Relaxed structures: Fm-3m BaO(100) on P3121 Te(10-10)

10 cells of BaO(100) on 6 of Te(10-10), with [01-3] along [1-210]; the film is strained by +2.4% and +2.3% in the plane and −1.2% along its normal. The learned potential PET-MAD placed the film on the substrate, for up to three pairs of terminations. DFT then relaxed up to 6 Å on each side of the interface, with the rest of the substrate held and the rest of the film rigid, and the same atoms of each slab alone.

The interface (70 Ba, 70 O and 108 Te atoms), relaxed in r2SCAN+rVV10:
248
Lattice="8.9331 0 0 0 17.851 0 0 0 53.76" pbc="T T F"
Te 2.749 5.838 6.522
Te 7.215 5.838 6.522
Te 2.749 11.788 6.522
Te 7.215 11.788 6.522
Te 2.749 17.738 6.522
Te 7.215 17.738 6.522
Te 1.069 1.902 7.435
Te 5.535 1.902 7.435
Te 1.069 7.852 7.435
Te 5.535 7.852 7.435
Te 1.069 13.802 7.435
Te 5.535 13.802 7.435
Te 2.817 3.876 8.547
Te 7.284 3.876 8.547
Te 2.817 9.826 8.547
Te 7.284 9.826 8.547
Te 2.817 15.777 8.547
Te 7.284 15.777 8.547
Te 0.573 5.936 10.442
Te 5.039 5.936 10.442
Te 0.573 11.886 10.442
Te 5.039 11.886 10.442
Te 0.573 17.837 10.442
Te 5.039 17.837 10.442
Te 3.282 1.983 11.456
Te 7.748 1.983 11.456
Te 3.282 7.934 11.456
Te 7.748 7.934 11.456
Te 3.282 13.884 11.456
Te 7.748 13.884 11.456
Te 0.592 3.967 12.482
Te 5.059 3.967 12.482
Te 0.592 9.917 12.482
Te 5.059 9.917 12.482
Te 0.592 15.868 12.482
Te 5.059 15.868 12.482
Te 2.826 0 14.298
Te 7.292 0 14.298
Te 2.826 5.95 14.298
Te 7.292 5.95 14.298
Te 2.826 11.901 14.298
Te 7.292 11.901 14.298
Te 1.048 1.983 15.324
Te 5.515 1.983 15.324
Te 1.048 7.934 15.324
Te 5.515 7.934 15.324
Te 1.048 13.884 15.324
Te 5.515 13.884 15.324
Te 2.826 3.967 16.35
Te 7.292 3.967 16.35
Te 2.826 9.917 16.35
Te 7.292 9.917 16.35
Te 2.826 15.868 16.35
Te 7.292 15.868 16.35
Te 0.592 0 18.166
Te 5.059 0 18.166
Te 0.592 5.95 18.166
Te 5.059 5.95 18.166
Te 0.592 11.901 18.166
Te 5.059 11.901 18.166
Te 3.282 1.983 19.192
Te 7.748 1.983 19.192
Te 3.282 7.934 19.192
Te 7.748 7.934 19.192
Te 3.282 13.884 19.192
Te 7.748 13.884 19.192
Te 0.592 3.967 20.218
Te 5.059 3.967 20.218
Te 0.592 9.917 20.218
Te 5.059 9.917 20.218
Te 0.592 15.868 20.218
Te 5.059 15.868 20.218
Te 2.826 0 22.034
Te 7.292 0 22.034
Te 2.826 5.95 22.034
Te 7.292 5.95 22.034
Te 2.826 11.901 22.034
Te 7.292 11.901 22.034
Te 1.048 1.983 23.06
Te 5.515 1.983 23.06
Te 1.048 7.934 23.06
Te 5.515 7.934 23.06
Te 1.048 13.884 23.06
Te 5.515 13.884 23.06
Te 7.3 3.943 24.082
Te 2.869 3.955 24.067
Te 2.818 9.896 24.084
Te 7.271 9.9 24.06
Te 2.78 15.889 24.08
Te 7.299 15.897 24.064
Te 0.593 5.957 25.749
Te 5.057 11.839 25.74
Te 5.099 5.765 25.958
Te 0.565 11.877 25.959
Te 5.055 17.81 26.025
Te 0.953 0.247 26.503
Te 7.5 7.701 26.74
Te 3.25 7.744 26.822
Te 3.202 13.695 26.919
Te 3.271 1.812 27.197
Te 7.705 13.727 27.211
Te 8.023 2.203 27.501
Te 0.381 9.781 27.728
Te 5.034 9.772 27.674
Te 4.979 15.664 27.808
Te 0.967 4.172 27.887
Te 0.204 15.558 28.831
Te 5.316 4.56 28.891
Ba 8.157 12.339 30.828
O 0.003 15.075 30.76
Ba 0.923 0.494 30.884
Ba 4.613 1.725 30.9
Ba 6.359 7.551 30.866
Ba 2.909 14.462 30.915
Ba 8.148 3.907 30.993
O 5.364 4.405 30.995
Ba 2.661 5.607 30.951
Ba 1.143 9.026 31.046
Ba 4.472 10.977 31.002
Ba 6.265 16.238 31.049
O 1.653 2.877 31.127
O 5.287 13.551 31.144
O 7.155 0.875 31.182
O 0.094 6.432 31.178
O 3.644 8.147 31.175
O 7.058 9.992 31.17
O 1.774 11.68 31.164
O 3.682 17.089 31.18
O 0.95 0.162 33.542
O 4.526 1.982 33.594
O 8.069 3.788 33.642
Ba 5.422 4.639 33.65
O 2.796 5.499 33.612
O 6.332 7.305 33.583
O 8.124 12.699 33.578
O 2.683 14.502 33.599
Ba 0.086 15.331 33.636
O 6.399 16.186 33.648
Ba 7.241 1.098 33.693
Ba 1.91 2.899 33.681
Ba 0.043 6.456 33.715
Ba 3.712 8.213 33.709
O 0.973 9.103 33.652
Ba 7.239 10 33.706
O 4.544 10.901 33.66
Ba 1.863 11.816 33.692
Ba 5.496 13.541 33.687
Ba 3.583 17.136 33.696
Ba 0.968 0.177 36.406
O 7.221 1.07 36.406
Ba 4.541 1.962 36.406
O 1.861 2.855 36.406
Ba 8.114 3.748 36.406
O 5.434 4.64 36.406
Ba 2.755 5.533 36.406
O 0.075 6.425 36.406
Ba 6.328 7.318 36.406
O 3.648 8.21 36.406
Ba 0.968 9.103 36.406
O 7.221 9.995 36.406
Ba 4.541 10.888 36.406
O 1.861 11.78 36.406
Ba 8.114 12.673 36.406
O 5.434 13.566 36.406
Ba 2.755 14.458 36.406
O 0.075 15.351 36.406
Ba 6.328 16.243 36.406
O 3.648 17.136 36.406
O 0.968 0.177 39.13
Ba 7.221 1.07 39.13
O 4.541 1.962 39.13
Ba 1.861 2.855 39.13
O 8.114 3.748 39.13
Ba 5.434 4.64 39.13
O 2.755 5.533 39.13
Ba 0.075 6.425 39.13
O 6.328 7.318 39.13
Ba 3.648 8.21 39.13
O 0.968 9.103 39.13
Ba 7.221 9.995 39.13
O 4.541 10.888 39.13
Ba 1.861 11.78 39.13
O 8.114 12.673 39.13
Ba 5.434 13.566 39.13
O 2.755 14.458 39.13
Ba 0.075 15.351 39.13
O 6.328 16.243 39.13
Ba 3.648 17.136 39.13
Ba 0.968 0.177 41.853
O 7.221 1.07 41.853
Ba 4.541 1.962 41.853
O 1.861 2.855 41.853
Ba 8.114 3.748 41.853
O 5.434 4.64 41.853
Ba 2.755 5.533 41.853
O 0.075 6.425 41.853
Ba 6.328 7.318 41.853
O 3.648 8.21 41.853
Ba 0.968 9.103 41.853
O 7.221 9.995 41.853
Ba 4.541 10.888 41.853
O 1.861 11.78 41.853
Ba 8.114 12.673 41.853
O 5.434 13.566 41.853
Ba 2.755 14.458 41.853
O 0.075 15.351 41.853
Ba 6.328 16.243 41.853
O 3.648 17.136 41.853
O 0.954 0.181 44.649
Ba 7.224 1.065 44.593
O 4.527 1.966 44.649
Ba 1.864 2.85 44.593
O 8.101 3.751 44.649
Ba 5.438 4.635 44.593
O 2.741 5.536 44.649
Ba 0.078 6.42 44.593
O 6.314 7.321 44.649
Ba 3.651 8.205 44.593
O 0.954 9.106 44.649
Ba 7.224 9.99 44.593
O 4.527 10.891 44.649
Ba 1.864 11.775 44.593
O 8.101 12.677 44.649
Ba 5.438 13.56 44.593
O 2.741 14.462 44.649
Ba 0.078 15.346 44.593
O 6.314 16.247 44.649
Ba 3.651 17.131 44.593
O 7.22 1.088 47.152
O 1.86 2.873 47.152
O 5.433 4.658 47.152
O 0.073 6.443 47.152
O 3.647 8.228 47.152
O 7.22 10.014 47.152
O 1.86 11.799 47.152
O 5.433 13.584 47.152
O 0.073 15.369 47.152
O 3.647 17.154 47.152
Ba 0.965 0.178 47.27
Ba 4.538 1.963 47.27
Ba 8.111 3.748 47.27
Ba 2.752 5.533 47.27
Ba 6.325 7.318 47.27
Ba 0.965 9.103 47.27
Ba 4.538 10.888 47.27
Ba 8.111 12.673 47.27
Ba 2.752 14.459 47.27
Ba 6.325 16.244 47.27

The strained slab of Fm-3m BaO(100) alone (70 Ba and 70 O atoms), relaxed in r2SCAN+rVV10:
140
Lattice="8.9331 0 0 0 17.851 0 0 0 30.24" pbc="T T F"
Ba 1.002 0.22 6.992
Ba 4.588 1.979 6.992
Ba 8.15 3.789 6.992
Ba 2.8 5.551 6.992
Ba 6.361 7.358 6.994
Ba 1.015 9.12 6.992
Ba 4.576 10.928 6.991
Ba 8.161 12.691 6.992
Ba 2.789 14.498 6.992
Ba 6.373 16.262 6.992
O 7.133 1.04 7.11
O 1.766 2.834 7.111
O 5.348 4.612 7.11
O 8.917 6.405 7.11
O 3.561 8.182 7.11
O 7.128 9.978 7.111
O 1.773 11.752 7.11
O 5.34 13.547 7.111
O 8.921 15.321 7.11
O 3.557 17.119 7.11
O 0.989 0.203 9.597
O 4.564 1.986 9.597
O 8.134 3.774 9.597
O 2.777 5.554 9.597
O 6.349 7.345 9.596
O 0.992 9.125 9.597
O 4.561 10.913 9.597
O 8.137 12.695 9.597
O 2.776 14.485 9.597
O 6.352 16.265 9.597
Ba 7.256 1.102 9.665
Ba 1.897 2.888 9.665
Ba 5.469 4.67 9.665
Ba 0.109 6.457 9.665
Ba 3.683 8.243 9.666
Ba 7.256 10.028 9.665
Ba 1.897 11.813 9.665
Ba 5.47 13.598 9.664
Ba 0.108 15.382 9.665
Ba 3.681 17.167 9.665
Ba 0.995 0.206 12.402
O 7.249 1.099 12.402
Ba 4.569 1.991 12.402
O 1.889 2.884 12.402
Ba 8.142 3.776 12.402
O 5.462 4.669 12.402
Ba 2.782 5.561 12.402
O 0.102 6.454 12.402
Ba 6.355 7.346 12.402
O 3.675 8.239 12.402
Ba 0.995 9.132 12.402
O 7.249 10.024 12.402
Ba 4.569 10.917 12.402
O 1.889 11.809 12.402
Ba 8.142 12.702 12.402
O 5.462 13.594 12.402
Ba 2.782 14.487 12.402
O 0.102 15.379 12.402
Ba 6.355 16.272 12.402
O 3.675 17.165 12.402
O 0.995 0.206 15.125
Ba 7.249 1.099 15.125
O 4.569 1.991 15.125
Ba 1.889 2.884 15.125
O 8.142 3.776 15.125
Ba 5.462 4.669 15.125
O 2.782 5.561 15.125
Ba 0.102 6.454 15.125
O 6.355 7.346 15.125
Ba 3.675 8.239 15.125
O 0.995 9.132 15.125
Ba 7.249 10.024 15.125
O 4.569 10.917 15.125
Ba 1.889 11.809 15.125
O 8.142 12.702 15.125
Ba 5.462 13.594 15.125
O 2.782 14.487 15.125
Ba 0.102 15.379 15.125
O 6.355 16.272 15.125
Ba 3.675 17.165 15.125
Ba 0.995 0.206 17.849
O 7.249 1.099 17.849
Ba 4.569 1.991 17.849
O 1.889 2.884 17.849
Ba 8.142 3.776 17.849
O 5.462 4.669 17.849
Ba 2.782 5.561 17.849
O 0.102 6.454 17.849
Ba 6.355 7.346 17.849
O 3.675 8.239 17.849
Ba 0.995 9.132 17.849
O 7.249 10.024 17.849
Ba 4.569 10.917 17.849
O 1.889 11.809 17.849
Ba 8.142 12.702 17.849
O 5.462 13.594 17.849
Ba 2.782 14.487 17.849
O 0.102 15.379 17.849
Ba 6.355 16.272 17.849
O 3.675 17.165 17.849
O 0.982 0.209 20.645
Ba 7.252 1.093 20.589
O 4.555 1.995 20.645
Ba 1.892 2.879 20.589
O 8.128 3.78 20.645
Ba 5.465 4.664 20.589
O 2.768 5.565 20.645
Ba 0.105 6.449 20.589
O 6.342 7.35 20.645
Ba 3.679 8.234 20.589
O 0.982 9.135 20.645
Ba 7.252 10.019 20.589
O 4.555 10.92 20.645
Ba 1.892 11.804 20.589
O 8.128 12.705 20.645
Ba 5.465 13.589 20.589
O 2.768 14.49 20.645
Ba 0.105 15.374 20.589
O 6.342 16.275 20.645
Ba 3.679 17.159 20.589
O 7.247 1.117 23.148
O 1.887 2.902 23.148
O 5.461 4.687 23.148
O 0.101 6.472 23.148
O 3.674 8.257 23.148
O 7.247 10.042 23.148
O 1.887 11.827 23.148
O 5.461 13.612 23.148
O 0.101 15.398 23.148
O 3.674 17.183 23.148
Ba 0.993 0.206 23.266
Ba 4.566 1.992 23.266
Ba 8.139 3.777 23.266
Ba 2.779 5.562 23.266
Ba 6.352 7.347 23.266
Ba 0.993 9.132 23.266
Ba 4.566 10.917 23.266
Ba 8.139 12.702 23.266
Ba 2.779 14.487 23.266
Ba 6.352 16.272 23.266
